Relaxed surfaces of Ca3Bi2O (Pbam)

Miller indices refer to the conventional cell with roughly a = 12.0 Å, b = 12.1 Å, c = 4.3 Å. A slab's termination, or an adsorbate's site, needn't be the most stable one. Unless it was free, the lattice is the bulk crystal's, which may come from another functional.

A (311) slab (32 Bi, 48 Ca and 16 O atoms), relaxed in r2SCAN+rVV10 with the first 44 atoms held:
96
Lattice="12.9965 0 0 -4.7553 17.1571 0 0 0 27.6199" pbc="T T F"
Ca 7.128 7.679 11.58
Bi 9.442 5.252 11.947
Bi 5.207 16.182 11.918
O -0.225 3.583 12.036
Bi 1.087 7.407 12.137
Bi 1.335 14.043 12.138
Ca 1.388 10.734 12.227
Ca -1.748 15.657 12.247
Ca 6.784 3.609 12.293
Ca 10.974 2.352 12.404
Ca 7.093 13.462 12.373
Ca 6.819 0.157 12.529
Ca 3.683 5.08 12.55
Ca -1.713 12.205 12.484
Bi 3.736 1.771 12.638
Bi 3.984 8.407 12.64
O 5.296 12.231 12.741
Bi 8.626 10.562 12.83
Bi 8.105 16.789 12.859
Ca -2.057 8.135 13.197
O 5.48 4.845 13.813
Ca -0.507 5.103 13.811
Ca 3.993 13.874 13.809
O -1.994 14.132 13.807
Ca 5.543 10.842 14.423
Bi 8.377 2.188 14.761
Bi 7.857 8.415 14.79
O -1.811 6.746 14.879
Bi 4.505 0.049 14.982
Bi -0.499 10.57 14.98
Ca 1.422 1.663 15.09
Ca 5.199 6.771 15.136
Ca -0.197 13.896 15.07
Ca 9.389 5.515 15.247
Ca 5.508 16.625 15.216
Ca -3.298 15.368 15.327
Ca 5.234 3.319 15.373
Ca 2.098 8.243 15.393
Bi 2.151 4.933 15.482
Bi 2.399 11.57 15.483
O 3.711 15.393 15.584
Bi 11.275 2.795 15.702
Bi 7.041 13.725 15.673
Ca 9.354 11.298 16.04
Ca 0.799 1.797 7.485
O -4.04 16.918 7.944
Ca -2.488 15.6 8.303
O 4.622 16.222 8.632
Ca 6.83 16.362 8.801
Bi 2.628 10.821 8.879
Bi 6.849 12.97 8.852
Bi 11.261 2.488 8.99
Bi 2.636 4.032 9.161
Ca 3.769 14.409 9.188
Ca 4.443 8.148 9.396
Ca 8.623 0.893 9.488
Ca 8.138 10.119 9.515
Ca 0.097 12.562 9.531
Bi 0.653 15.729 9.514
Bi 5.487 5.07 9.595
Ca -0.159 9.218 9.796
Ca 5.167 1.86 9.868
Bi 10.123 7.421 9.967
Bi -3.328 13.128 9.951
O 6.296 9.129 10.091
Ca -0.508 4.982 10.343
Ca 5.13 11.016 10.903
O 7.032 1.692 10.981
O -0.428 11.002 10.987
Ca 0.968 2.073 11.09
Ca 2.518 16.904 16.53
O 1.209 0.128 16.639
O 3.914 7.975 16.633
Ca -1.644 7.96 16.717
Ca 3.994 13.994 17.276
O 10.186 9.848 17.529
Bi 6.814 5.848 17.669
Bi 6.359 11.556 17.653
Ca 3.645 9.759 17.824
Ca -1.681 17.117 17.752
Bi -2.001 13.907 18.025
Ca 12.615 0.926 18.132
Bi 2.833 3.248 18.105
Ca 3.389 6.415 18.089
Ca 8.344 8.858 18.105
Ca -0.957 10.829 18.224
Ca -0.283 4.568 18.432
Bi 0.85 14.945 18.459
Bi 5.221 16.489 18.63
Bi 0.858 8.156 18.74
Ca 9.652 2.615 18.818
Bi 9.634 6.007 18.767
O 11.86 2.755 18.988
Ca 5.974 3.376 19.317
O 7.526 2.059 19.676
Ca 7.442 0.023 20.135

A (211) slab (32 Bi, 48 Ca and 16 O atoms), relaxed in r2SCAN+rVV10 with the first 36 atoms held:
96
Lattice="12.9965 0 0 -3.1702 14.2802 0 0 0 28.3028" pbc="T T F"
Ca 5.234 1.243 12.151
O 11.186 4.7 12.35
Bi 11.275 0.663 12.369
Ca 9.389 3.42 12.465
Bi 2.151 2.803 12.579
Ca 5.199 4.673 12.606
Bi 7.857 6.352 12.594
Ca 5.543 8.804 12.718
Ca 3.993 11.898 12.72
O -1.994 12.151 12.769
Ca 2.098 6.065 13.151
Bi -0.499 8.427 13.21
Bi 2.399 9.306 13.902
Ca -0.197 11.669 13.96
O 3.895 5.582 14.342
Ca 10.904 5.836 14.392
Ca 9.354 8.929 14.393
Bi 2.92 0.65 14.533
Bi 7.041 11.381 14.517
Ca 9.699 13.06 14.505
Ca 8.679 0.033 14.646
Bi 6.792 2.79 14.742
O 3.711 13.034 14.762
Ca -0.163 2.21 14.961
Ca 3.649 3.777 15.567
Bi 9.69 3.197 15.785
O 9.601 7.233 15.766
Ca 7.804 5.953 15.881
Bi 0.566 5.337 15.995
Ca 3.613 7.207 16.022
Bi 6.271 8.886 16.011
Ca 5.578 0.151 16.136
Ca 3.958 11.337 16.134
O 12.587 0.404 16.185
Ca 0.513 8.598 16.567
Bi -2.084 10.96 16.626
Bi 10.199 6.41 7.347
Bi 2.582 10.07 7.292
Ca 12.074 3.812 7.375
O 12.008 1.72 7.52
Ca 0.557 0.338 7.56
Bi 6.959 11.932 7.598
Ca 8.4 9.096 7.82
Ca -0.036 8.156 7.909
O 7.767 0.709 7.998
Ca 9.938 0.839 8.197
Ca 3.724 13.079 8.166
Ca 0.002 11.492 8.27
Bi 3.795 0.416 8.537
O 6.679 8.14 8.476
Bi 9.717 11.952 8.927
Bi 9.463 4.037 9.146
Ca 5.114 9.464 9.128
Ca 6.81 2.202 9.159
Ca 7.09 6.32 9.361
Bi 1.06 5.624 9.476
O -0.283 9.645 9.484
Ca 3.566 3.404 9.86
Bi 3.851 6.594 10.402
Ca 1.639 9.279 10.533
O 5.445 3.02 10.879
Ca 10.967 6.393 10.885
Bi 1.331 12.737 10.896
Ca 7.027 11.709 11.042
Ca -1.63 10.502 11.147
Ca -0.593 3.379 11.162
Bi 8.774 8.824 11.168
Bi 8.468 0.236 11.315
O 5.206 10.451 11.314
Ca -1.748 13.906 11.503
Bi 0.775 11.803 17.375
Ca -1.807 14.174 17.434
O 2.327 8.066 17.724
Ca 9.683 8.111 17.791
Ca 11.232 1.143 17.907
Ca 7.806 11.516 17.89
Bi 5.341 13.755 18
Ca 7.359 2.638 18.099
Bi 1.393 3.083 18.103
Bi 5.193 5.529 18.281
O 5.555 1.385 18.441
Ca 11.122 4.756 18.452
Ca 1.838 6.209 18.808
O 8.546 9.738 19.024
O 11.143 2.834 19.325
Ca 6.683 8.64 19.319
Ca 2.024 9.544 19.274
Ca 4.155 2.743 19.36
Bi 8.022 5.702 19.412
Ca 2.268 13.757 19.497
Bi 4.665 11.368 19.729
Bi -0.763 7.759 19.789
Ca 10.44 10.486 19.888
Bi 9.417 13.499 20.321
Bi 2.343 0.509 20.623
Ca -0.386 2.365 20.713

A (221) slab (32 Bi, 48 Ca and 16 O atoms), relaxed in r2SCAN+rVV10 with the first 46 atoms held:
96
Lattice="14.6279 0 0 5.6333 14.1059 0 0 0 28.8825" pbc="T T F"
O 5.525 4.864 11.874
Bi 17.991 14.074 11.923
Bi 16.193 5.633 12.046
Ca 14.548 2.663 12.154
Bi 11.927 12.594 12.203
Ca 4.665 6.863 12.254
Bi 7.86 7.729 12.337
Ca 9.162 0.465 12.637
Ca 10.755 9.435 12.635
Ca 11.192 3.241 12.768
Ca 14.111 10.253 12.838
Ca 3.878 3.591 12.972
Ca 6.797 10.603 13.042
Ca 7.235 4.409 13.175
Ca 8.827 13.379 13.173
Bi 10.129 6.114 13.473
Bi 6.063 1.25 13.606
Ca 13.324 6.98 13.556
Ca 18.069 11.181 13.655
Bi 16.424 8.211 13.764
O 12.464 8.98 13.936
Bi 5.632 13.876 13.887
O 10.022 1.777 14.192
O 5.15 10.271 14.691
O 2.709 3.068 14.947
Bi 15.174 12.278 14.995
Bi 13.377 3.837 15.118
Ca 11.732 0.867 15.227
Ca 16.476 5.067 15.327
Bi 9.11 10.798 15.276
Bi 5.043 5.933 15.41
Ca 7.938 7.639 15.708
Ca 11.979 12.775 15.709
Ca 8.376 1.445 15.841
Ca 11.294 8.457 15.91
Ca 1.062 1.795 16.045
Ca 3.98 8.807 16.115
Ca 4.418 2.613 16.247
Ca 6.01 11.583 16.246
Bi 7.313 4.318 16.546
Ca 10.508 5.184 16.629
Ca 15.252 9.385 16.728
Bi 8.879 13.56 16.679
Bi 13.607 6.415 16.837
O 9.648 7.184 17.009
Bi 17.443 12.08 16.96
Ca 3.365 1.149 7.848
Bi 14.983 1.534 8.458
Bi 9.285 0.202 8.955
Bi 4.166 7.637 8.984
Bi 10.73 9.429 8.967
O 10.236 14.091 9.009
Ca 7.373 8.368 9.14
O 7.956 6.368 9.165
Ca 11.983 2.027 9.606
Ca 13.409 11.21 9.635
Ca 14.067 4.827 9.746
Ca 6.305 5.131 9.781
Ca 9.872 6.23 10.041
Ca 16.815 11.935 10.044
Ca 9.606 12.229 10.005
Bi 2.468 3.144 10.085
Ca 6.194 0.898 10.155
Bi 12.926 7.75 10.259
Bi 8.883 2.947 10.363
Ca 16.134 8.563 10.526
Bi 4.789 10.171 10.546
Ca 6.162 13.152 10.644
O 15.23 10.612 10.689
O 12.857 3.501 10.98
O 7.977 12.303 11.497
O 12.829 13.85 17.386
O 16.943 8.546 17.902
O 14.571 1.436 18.193
Ca 14.644 13.001 18.239
Bi 10.383 1.876 18.336
Ca 13.666 3.485 18.356
Bi 6.289 9.1 18.519
Bi 2.247 4.297 18.624
Ca 8.979 11.15 18.727
Ca 12.985 0.113 18.839
Ca 5.301 5.818 18.841
Bi 12.705 8.904 18.798
Ca 11.2 13.925 18.878
Ca 8.868 6.916 19.102
Ca 15.733 7.22 19.136
Ca 1.764 0.837 19.247
Ca 17.818 10.02 19.277
Ca 7.8 3.679 19.743
O 7.216 5.68 19.717
Bi 4.443 2.619 19.915
Bi 11.007 4.411 19.899
Bi 5.888 11.846 19.928
O 10.57 12.062 19.874
Bi 14.818 10.514 20.425
Ca 11.808 10.898 21.034
